Relaxed structures from a DFT study of a free-standing (101) film of 6 cation layers cut from tetragonal (P42/nmc) ZrO2; indexed on a 3.6 × 3.6 × 5.2 Å cell, bare, doped with 2 Gd for Zr and 1 O vacancy per 45 Å² cell

They can include metastable forms, forms that only their symmetry keeps from distorting, and reference structures, such as a clean host or a free molecule. Many lattices were held, and may come from another functional. Learned potentials proposed many of the starting structures, and made any amorphous part.

A film (2 Gd, 47 O and 22 Zr atoms), relaxed in r2SCAN+rVV10:
71
Lattice="7.1895 0 0 3.5947 6.3247 0 0 0 30.6" pbc="T T F"
O 3.585 0.288 7.006
O 7.164 0.286 7.001
O 5.41 3.785 7.207
O 9.004 3.781 7.208
Zr 3.607 4.732 7.824
Zr 7.201 4.732 7.825
Zr 1.845 1.478 7.942
Zr 5.439 1.466 7.941
O 3.623 2.361 8.508
O 7.218 2.358 8.509
O 5.391 5.923 8.756
O 8.988 5.917 8.763
O 3.605 4.513 9.912
O 7.193 4.512 9.911
O 1.825 1.729 10.164
O 5.418 1.728 10.164
Zr 3.622 2.626 10.757
Zr 7.216 2.624 10.761
Zr 5.415 5.75 10.813
Zr 9.01 5.748 10.821
O 3.616 0.302 11.395
O 7.211 0.302 11.392
O 5.405 3.854 11.66
O 8.998 3.855 11.665
O 3.614 2.429 12.852
O 7.199 2.426 12.854
O 5.413 5.995 13.145
O 9.005 6.003 13.157
Zr 7.214 0.549 13.735
Zr 3.608 0.554 13.728
Zr 5.408 3.697 13.737
Zr 9.011 3.696 13.755
O 7.205 4.549 14.339
O 3.619 4.553 14.336
O 1.815 1.817 14.616
O 5.401 1.82 14.632
O 3.556 0.369 15.803
O 7.247 0.375 15.799
O 9.01 3.943 16.09
O 5.412 3.957 16.13
Zr 1.817 1.623 16.695
Zr 5.415 1.696 16.697
Zr 3.613 4.824 16.715
Zr 7.222 4.821 16.67
O 3.602 2.49 17.316
O 7.227 2.509 17.317
O 9.01 6.096 17.469
O 5.362 6.123 17.665
O 7.259 4.693 18.741
O 3.507 4.636 18.782
O 5.429 1.85 19.026
O 1.81 1.91 19.254
Zr 9 5.933 19.509
Zr 3.667 2.754 19.735
Zr 7.187 2.836 19.669
Zr 5.416 5.96 19.804
O 3.717 0.451 20.382
O 5.422 3.972 20.397
O 7.072 0.39 20.47
O 8.909 4.281 20.701
O 7.274 2.637 21.707
O 3.545 2.702 21.777
O 5.395 6.013 21.933
Gd 5.429 3.81 22.633
Zr 7.312 0.735 22.666
Zr 8.968 3.723 22.682
Gd 3.561 0.677 22.837
O 3.27 5.046 23.225
O 5.572 1.508 23.371
O 7.42 4.796 23.382
O 1.681 1.792 23.599

A film (2 Gd, 47 O and 22 Zr atoms), relaxed in r2SCAN+rVV10:
71
Lattice="7.1895 0 0 3.5947 6.3247 0 0 0 30.6" pbc="T T F"
O 3.644 0.256 7.016
O 7.197 0.264 7.027
O 8.983 3.746 7.23
O 5.386 3.769 7.218
Zr 3.601 4.703 7.841
Zr 7.187 4.705 7.842
Zr 5.361 1.42 7.956
Zr 1.762 1.469 7.967
O 3.585 2.328 8.528
O 7.168 2.339 8.527
O 5.405 5.901 8.768
O 8.993 5.884 8.788
O 3.607 4.486 9.928
O 7.187 4.488 9.933
O 1.782 1.709 10.177
O 5.38 1.692 10.191
Zr 3.585 2.599 10.779
Zr 7.17 2.601 10.78
Zr 5.384 5.715 10.824
Zr 8.978 5.725 10.849
O 3.576 0.276 11.419
O 7.191 0.272 11.42
O 5.391 3.829 11.68
O 8.989 3.825 11.678
O 3.603 2.406 12.873
O 7.177 2.405 12.872
O 5.385 5.942 13.179
O 8.979 5.982 13.159
Zr 3.576 0.524 13.746
Zr 7.192 0.523 13.746
Zr 5.384 3.691 13.778
Zr 8.98 3.653 13.759
O 3.563 4.528 14.369
O 7.207 4.526 14.369
O 1.794 1.784 14.616
O 5.389 1.773 14.623
O 3.514 0.337 15.83
O 7.261 0.337 15.83
O 8.981 3.851 16.135
O 5.386 3.997 16.074
Zr 1.791 1.61 16.727
Zr 5.386 1.574 16.651
Zr 3.565 4.765 16.721
Zr 7.207 4.765 16.722
O 3.655 2.507 17.248
O 7.117 2.507 17.247
O 8.981 6.007 17.445
O 5.387 6.036 17.694
O 1.791 2.135 18.927
O 3.397 4.598 18.894
O 7.376 4.597 18.895
O 5.386 1.673 18.973
Zr 3.645 2.62 19.598
Zr 7.127 2.621 19.599
Zr 8.981 5.961 19.61
Zr 5.386 5.722 19.749
O 3.526 0.514 20.183
O 7.246 0.514 20.185
O 5.385 3.757 20.408
O 3.219 2.806 21.54
O 7.552 2.808 21.541
O 8.98 5.544 21.63
O 5.387 5.831 21.827
Gd 3.563 0.61 22.599
Gd 7.21 0.608 22.6
Zr 5.389 3.835 22.629
Zr 8.982 3.665 22.859
O 5.387 1.856 23.123
O 3.652 4.588 23.475
O 7.122 4.588 23.477
O 1.791 1.77 23.584

A film (2 Gd, 47 O and 22 Zr atoms), relaxed in r2SCAN+rVV10:
71
Lattice="7.1895 0 0 3.5947 6.3247 0 0 0 30.6" pbc="T T F"
O 3.673 0.219 7.014
O 7.239 0.226 7.021
O 5.412 3.726 7.216
O 9.009 3.711 7.224
Zr 3.627 4.667 7.837
Zr 7.216 4.668 7.838
Zr 1.779 1.424 7.961
Zr 5.378 1.391 7.954
O 3.606 2.292 8.523
O 7.192 2.3 8.524
O 9.026 5.849 8.781
O 5.435 5.86 8.765
O 3.635 4.447 9.923
O 7.22 4.45 9.928
O 1.806 1.667 10.174
O 5.403 1.656 10.185
Zr 3.607 2.56 10.774
Zr 7.195 2.561 10.777
Zr 5.407 5.678 10.82
Zr 9 5.687 10.842
O 3.603 0.237 11.415
O 7.214 0.234 11.413
O 5.42 3.791 11.675
O 9.016 3.786 11.673
O 3.63 2.365 12.866
O 7.205 2.365 12.868
O 5.412 5.904 13.173
O 9.006 5.939 13.158
Zr 3.602 0.484 13.745
Zr 7.219 0.481 13.744
Zr 5.413 3.65 13.768
Zr 9.011 3.615 13.754
O 3.597 4.483 14.366
O 7.233 4.485 14.366
O 1.825 1.748 14.613
O 5.412 1.734 14.619
O 3.526 0.298 15.826
O 7.297 0.296 15.816
O 9.014 3.807 16.131
O 5.416 3.94 16.086
Zr 5.416 1.562 16.648
Zr 1.827 1.575 16.722
Zr 3.599 4.73 16.722
Zr 7.243 4.722 16.709
O 3.677 2.459 17.274
O 7.162 2.454 17.255
O 9.011 5.978 17.404
O 5.386 6.009 17.695
O 7.417 4.556 18.844
O 3.406 4.566 18.882
O 5.435 1.633 18.976
O 1.82 2.078 19.002
Zr 9.002 5.901 19.546
Zr 7.151 2.604 19.619
Zr 3.697 2.585 19.656
Zr 5.402 5.734 19.748
O 3.562 0.486 20.169
O 7.237 0.46 20.33
O 5.428 3.762 20.303
O 8.86 5.219 21.418
O 7.528 2.724 21.598
O 3.415 2.716 21.669
O 5.443 5.806 21.835
Gd 3.691 0.437 22.604
Zr 7.408 0.585 22.605
Gd 5.447 3.692 22.644
Zr 9.008 3.722 22.85
O 5.637 1.434 23.125
O 3.484 4.91 23.411
O 1.711 1.6 23.521
O 7.364 4.639 23.586

A film (2 Gd, 47 O and 22 Zr atoms), relaxed in r2SCAN+rVV10:
71
Lattice="7.1895 0 0 3.5947 6.3247 0 0 0 30.7" pbc="T T F"
O 3.803 1 7.003
O 9.198 4.094 7.043
O 7.232 0.597 7.29
O 5.437 3.776 7.298
Zr 5.467 1.721 7.908
Zr 3.674 4.892 7.899
Zr 2.017 1.595 7.992
Zr 7.387 4.725 8.004
O 7.539 2.816 8.591
O 5.774 6.007 8.589
O 3.521 2.759 8.831
O 8.883 5.936 8.804
O 5.624 1.836 9.987
O 3.821 5.029 9.96
O 7.149 4.699 10.246
O 1.755 1.551 10.254
Zr 3.697 2.683 10.882
Zr 7.295 2.689 10.855
Zr 5.499 5.861 10.852
Zr 9.089 5.859 10.859
O 3.851 0.687 11.458
O 9.256 3.865 11.466
O 7.084 0.54 11.737
O 5.277 3.717 11.737
O 7.403 2.8 12.932
O 5.601 5.982 12.936
O 3.466 2.562 13.234
O 8.865 5.742 13.223
Zr 7.223 0.534 13.806
Zr 3.632 0.563 13.834
Zr 5.422 3.7 13.818
Zr 9.02 3.744 13.812
O 5.601 1.711 14.421
O 3.797 4.872 14.405
O 1.63 1.506 14.716
O 7.023 4.669 14.685
O 3.781 0.569 15.898
O 9.12 3.852 15.876
O 6.979 0.388 16.214
O 5.202 3.591 16.171
Zr 1.719 1.507 16.772
Zr 5.364 1.6 16.784
Zr 3.553 4.721 16.798
Zr 7.178 4.705 16.757
O 7.322 2.714 17.349
O 5.536 5.851 17.418
O 3.363 2.499 17.539
O 8.736 5.615 17.771
O 5.438 1.716 18.837
O 3.709 4.676 18.882
O 1.571 1.437 19.094
O 6.9 4.53 19.355
Zr 3.498 2.514 19.589
Zr 5.265 5.782 19.749
Zr 7.077 2.514 19.874
Zr 8.886 5.593 19.884
O 6.965 0.355 20.48
O 3.621 0.623 20.513
O 9.114 3.575 20.482
O 4.878 3.28 20.844
O 5.412 5.622 21.787
O 7.12 2.582 21.909
O 8.802 5.62 22.013
Zr 3.48 0.244 22.741
Gd 7.113 0.38 22.722
Zr 5.347 3.609 22.801
Gd 8.85 3.596 22.945
O 4.977 1.633 23.339
O 1.96 1.404 23.421
O 3.671 4.461 23.506
O 6.951 4.69 23.697

A film (2 Gd, 47 O and 22 Zr atoms), relaxed in r2SCAN+rVV10:
71
Lattice="7.1895 0 0 3.5947 6.3247 0 0 0 30.6" pbc="T T F"
O 3.535 0.265 7.03
O 7.138 0.267 7.022
O 5.362 3.756 7.229
O 8.947 3.766 7.223
Zr 3.554 4.711 7.846
Zr 7.153 4.706 7.842
Zr 1.781 1.439 7.959
Zr 5.373 1.457 7.966
O 3.561 2.347 8.515
O 7.165 2.332 8.542
O 5.338 5.894 8.78
O 8.95 5.896 8.777
O 3.557 4.489 9.941
O 7.143 4.494 9.925
O 1.778 1.695 10.186
O 5.35 1.71 10.176
Zr 3.56 2.603 10.777
Zr 7.163 2.6 10.779
Zr 5.359 5.724 10.842
Zr 8.952 5.719 10.834
O 3.568 0.264 11.443
O 7.148 0.299 11.387
O 5.371 3.82 11.683
O 8.929 3.83 11.675
O 3.533 2.412 12.855
O 7.175 2.406 12.897
O 8.976 5.944 13.177
O 5.334 5.972 13.153
Zr 7.151 0.526 13.739
Zr 3.566 0.52 13.751
Zr 5.359 3.662 13.761
Zr 8.949 3.665 13.777
O 7.136 4.564 14.318
O 3.577 4.487 14.425
O 1.814 1.76 14.646
O 5.301 1.785 14.611
O 7.11 0.371 15.769
O 3.613 0.328 15.87
O 5.418 3.853 16.143
O 8.896 3.914 16.078
Zr 1.764 1.597 16.696
Zr 5.354 1.616 16.706
Zr 3.565 4.766 16.695
Zr 7.151 4.779 16.714
O 3.531 2.54 17.231
O 7.182 2.414 17.412
O 5.253 6.026 17.495
O 9.098 6.01 17.549
O 7.235 4.749 18.804
O 3.487 4.562 18.898
O 5.177 1.673 19.045
O 1.941 1.749 19.274
Zr 8.95 5.824 19.582
Gd 5.385 5.864 19.733
Zr 3.604 2.718 19.825
Gd 7.144 2.663 19.779
O 5.342 3.807 20.628
O 6.918 0.366 20.718
O 3.836 0.253 20.811
O 8.944 4.041 20.841
O 3.644 2.581 22.013
O 7.015 2.596 22.186
O 5.331 5.84 22.161
Zr 5.332 3.869 22.586
Zr 3.504 0.552 22.787
Zr 7.199 0.588 22.768
Zr 8.926 3.606 22.805
O 3.366 4.785 23.375
O 7.322 4.82 23.39
O 5.345 0.917 23.512
O 1.772 1.621 23.578

A film (2 Gd, 47 O and 22 Zr atoms), relaxed in r2SCAN+rVV10:
71
Lattice="7.1895 0 0 3.5947 6.3247 0 0 0 30.5" pbc="T T F"
O 3.617 0.299 6.987
O 7.222 0.3 6.989
O 5.42 3.786 7.191
O 9.016 3.801 7.184
Zr 3.622 4.741 7.805
Zr 7.22 4.742 7.805
Zr 1.826 1.469 7.922
Zr 5.422 1.491 7.928
O 3.618 2.37 8.492
O 7.224 2.374 8.49
O 5.42 5.926 8.742
O 9.012 5.929 8.738
O 3.63 4.524 9.893
O 7.21 4.524 9.895
O 5.422 1.743 10.136
O 1.825 1.726 10.15
Zr 3.62 2.634 10.739
Zr 7.222 2.635 10.739
Zr 5.421 5.755 10.806
Zr 9.016 5.753 10.792
O 3.633 0.315 11.376
O 7.208 0.312 11.38
O 5.418 3.851 11.647
O 9.017 3.863 11.631
O 3.6 2.441 12.84
O 7.241 2.442 12.837
O 5.421 6.011 13.108
O 9.013 5.976 13.141
Zr 3.625 0.554 13.707
Zr 7.213 0.554 13.707
Zr 5.418 3.684 13.727
Zr 9.013 3.699 13.732
O 3.643 4.569 14.324
O 7.194 4.566 14.328
O 1.822 1.788 14.594
O 5.422 1.809 14.577
O 3.647 0.393 15.789
O 7.192 0.391 15.792
O 9.014 3.931 15.996
O 5.416 3.885 16.102
Zr 1.821 1.632 16.638
Zr 3.614 4.802 16.65
Zr 7.22 4.801 16.649
Zr 5.415 1.64 16.695
O 3.565 2.546 17.289
O 7.268 2.549 17.285
O 9.01 5.964 17.446
O 5.42 6.044 17.473
O 3.647 4.823 18.799
O 7.186 4.821 18.801
O 5.418 1.633 18.911
O 1.82 1.547 19.245
Zr 9.011 5.898 19.509
Zr 5.418 5.858 19.574
Gd 3.638 2.702 19.756
Gd 7.194 2.702 19.758
O 5.415 3.965 20.536
O 3.858 0.351 20.677
O 6.972 0.35 20.679
O 9.011 4.067 20.765
O 5.416 5.967 21.99
O 3.784 2.654 22.108
O 7.048 2.654 22.107
Zr 5.415 4.008 22.514
Zr 3.568 0.646 22.699
Zr 7.262 0.646 22.7
Zr 9.01 3.675 22.746
O 3.475 4.874 23.304
O 7.357 4.874 23.303
O 5.415 0.854 23.441
O 1.821 1.697 23.513

A film (2 Gd, 47 O and 22 Zr atoms), relaxed in r2SCAN+rVV10:
71
Lattice="7.1895 0 0 3.5947 6.3247 0 0 0 30.5" pbc="T T F"
O 3.608 0.238 7.018
O 7.209 0.237 7
O 5.401 3.73 7.206
O 8.982 3.733 7.204
Zr 3.599 4.682 7.826
Zr 7.195 4.675 7.821
Zr 1.789 1.413 7.946
Zr 5.379 1.419 7.947
O 3.591 2.324 8.494
O 7.187 2.3 8.527
O 5.388 5.86 8.76
O 9.008 5.863 8.758
O 3.6 4.46 9.926
O 7.198 4.467 9.904
O 1.811 1.666 10.16
O 5.376 1.667 10.16
Zr 3.592 2.574 10.754
Zr 7.188 2.569 10.758
Zr 5.393 5.682 10.821
Zr 8.987 5.681 10.82
O 3.596 0.23 11.433
O 7.19 0.271 11.366
O 5.422 3.785 11.656
O 8.966 3.784 11.656
O 3.599 2.391 12.833
O 7.193 2.373 12.883
O 5.365 5.909 13.136
O 9.018 5.909 13.136
Zr 3.597 0.485 13.71
Zr 7.191 0.489 13.705
Zr 5.395 3.613 13.758
Zr 8.989 3.613 13.758
O 7.192 4.533 14.299
O 3.597 4.456 14.423
O 1.866 1.713 14.587
O 5.331 1.713 14.587
O 7.194 0.345 15.747
O 3.599 0.3 15.852
O 5.449 3.81 16.063
O 8.936 3.811 16.063
Zr 1.811 1.506 16.677
Zr 5.384 1.507 16.678
Zr 3.598 4.728 16.659
Zr 7.192 4.724 16.654
O 3.597 2.497 17.255
O 7.192 2.382 17.352
O 5.273 5.925 17.478
O 9.115 5.926 17.478
O 7.194 4.593 18.746
O 1.858 1.735 18.946
O 5.337 1.738 18.949
O 3.599 4.503 19.021
Zr 7.193 2.627 19.49
Zr 3.595 2.567 19.637
Gd 5.402 5.744 19.742
Gd 8.986 5.746 19.741
O 3.598 0.575 20.511
O 7.195 0.731 20.716
O 5.737 3.577 20.738
O 8.66 3.574 20.734
O 3.602 2.693 21.858
O 5.522 5.806 22.178
O 8.868 5.806 22.174
Zr 3.6 0.742 22.492
Zr 7.194 0.412 22.734
Zr 5.372 3.737 22.725
Zr 9.02 3.737 22.723
O 1.634 1.705 23.301
O 5.567 1.704 23.304
O 7.196 4.07 23.475
O 3.6 4.734 23.5

A film (2 Gd, 47 O and 22 Zr atoms), relaxed in r2SCAN+rVV10:
71
Lattice="7.1895 0 0 3.5947 6.3247 0 0 0 30.7" pbc="T T F"
O 3.278 0.288 7.006
O 7.214 0.434 7.304
O 5.372 3.771 7.343
O 9.061 3.974 7.251
Zr 3.6 4.748 7.927
Zr 7.243 4.845 7.991
Zr 1.876 1.379 8.074
Zr 5.599 1.7 8.142
O 7.317 2.641 8.629
O 3.64 2.369 8.698
O 8.779 6.073 8.854
O 5.502 5.872 8.964
O 3.486 4.651 9.941
O 7.262 4.616 10.232
O 1.754 1.687 10.292
O 5.581 1.769 10.271
Zr 3.63 2.675 10.821
Zr 9.023 5.783 10.929
Zr 7.292 2.726 10.957
Zr 5.483 5.818 11.032
O 3.662 0.539 11.483
O 7.235 0.318 11.677
O 5.245 3.845 11.674
O 9.181 3.798 11.713
O 3.642 2.53 13.066
O 7.226 2.852 13.122
O 5.733 5.713 13.329
O 8.742 5.694 13.338
Zr 5.319 3.644 13.84
Zr 3.657 0.64 13.93
Zr 9.152 3.631 13.858
Gd 7.225 0.539 13.95
O 3.633 4.624 14.496
O 1.92 1.705 14.76
O 5.372 1.735 14.755
O 3.708 0.17 15.917
O 5.718 4.003 15.917
O 8.77 3.918 15.981
O 7.229 0.524 16.167
Zr 5.464 1.501 16.916
Zr 1.746 1.578 16.92
Gd 3.654 4.729 16.856
Zr 7.232 4.77 17.045
O 3.639 2.445 17.335
O 7.196 2.55 17.616
O 5.506 6.01 17.819
O 8.976 5.975 17.832
O 3.641 4.581 19.14
O 7.229 4.613 19.112
O 1.856 1.845 19.214
O 5.397 1.803 19.238
Zr 3.632 2.675 19.877
Zr 7.218 2.672 19.903
Zr 5.432 5.777 19.941
Zr 9.029 5.786 19.955
O 7.238 0.438 20.502
O 3.626 0.398 20.56
O 5.485 3.882 20.796
O 8.967 3.888 20.807
O 3.632 2.541 21.922
O 7.216 2.488 21.993
O 5.412 6.037 22.168
O 9.051 6.058 22.164
Zr 7.246 0.601 22.746
Zr 3.641 0.651 22.752
Zr 5.429 3.685 22.88
Zr 9.021 3.69 22.882
O 3.629 4.639 23.51
O 7.231 4.654 23.49
O 1.88 1.785 23.68
O 5.356 1.795 23.694

A film (2 Gd, 47 O and 22 Zr atoms), relaxed in r2SCAN+rVV10:
71
Lattice="7.1895 0 0 3.5947 6.3247 0 0 0 30.9" pbc="T T F"
O 9.071 4.194 6.979
O 7.162 0.55 7.333
O 3.727 0.615 7.252
O 5.383 3.593 7.305
Zr 5.419 1.636 7.903
Zr 3.553 4.741 8.012
Zr 7.382 4.727 8.035
Zr 1.85 1.36 8.118
O 3.333 2.712 8.749
O 7.557 2.761 8.715
O 5.525 5.759 8.673
O 8.974 5.728 8.953
O 5.487 1.812 9.91
O 3.767 4.762 10.173
O 1.759 1.37 10.283
O 7.111 4.656 10.294
Zr 3.657 2.582 10.823
Zr 7.21 2.592 10.885
Zr 5.461 5.689 10.939
Zr 9.025 5.656 11.015
O 3.824 0.577 11.537
O 9.096 3.628 11.528
O 6.998 0.538 11.691
O 5.344 3.519 11.705
O 3.533 2.506 13.085
O 5.646 5.674 13.1
O 7.261 2.845 13.23
O 8.705 5.511 13.286
Zr 3.636 0.548 13.831
Zr 5.292 3.562 13.818
Gd 7.222 0.482 13.935
Zr 9.096 3.522 13.888
O 3.604 4.583 14.48
O 5.341 1.654 14.667
O 1.942 1.499 14.777
O 5.725 4.073 15.819
O 7.542 6.224 15.78
O 8.726 3.71 16.028
O 7.187 0.458 16.187
Zr 5.315 1.281 16.827
Gd 3.641 4.615 16.792
Zr 1.613 1.634 16.914
O 3.597 2.298 17.002
Zr 7.18 4.686 17.076
O 6.947 2.516 17.606
O 5.622 6.064 17.841
O 8.959 5.788 17.876
O 3.996 4.237 18.959
O 1.797 2.212 19.071
O 5.143 1.663 19.251
O 7.206 4.536 19.258
Zr 7 2.483 19.788
Zr 5.284 5.55 19.882
O 7.17 0.341 19.988
Zr 8.806 5.9 19.973
Zr 3.488 2.655 20.078
O 3.333 0.438 20.598
O 5.474 3.671 20.944
O 9.381 4.184 21.005
O 7.66 2.289 21.767
O 5.352 0.237 22.122
O 5.118 5.911 22.143
O 3.622 2.485 22.226
Zr 3.294 0.456 22.711
Zr 8.996 3.578 22.927
Zr 7.084 0.783 23.028
Zr 5.205 3.819 22.967
O 7.211 4.749 23.322
O 3.422 4.701 23.69
O 1.839 1.615 23.824
O 5.946 2.198 23.921
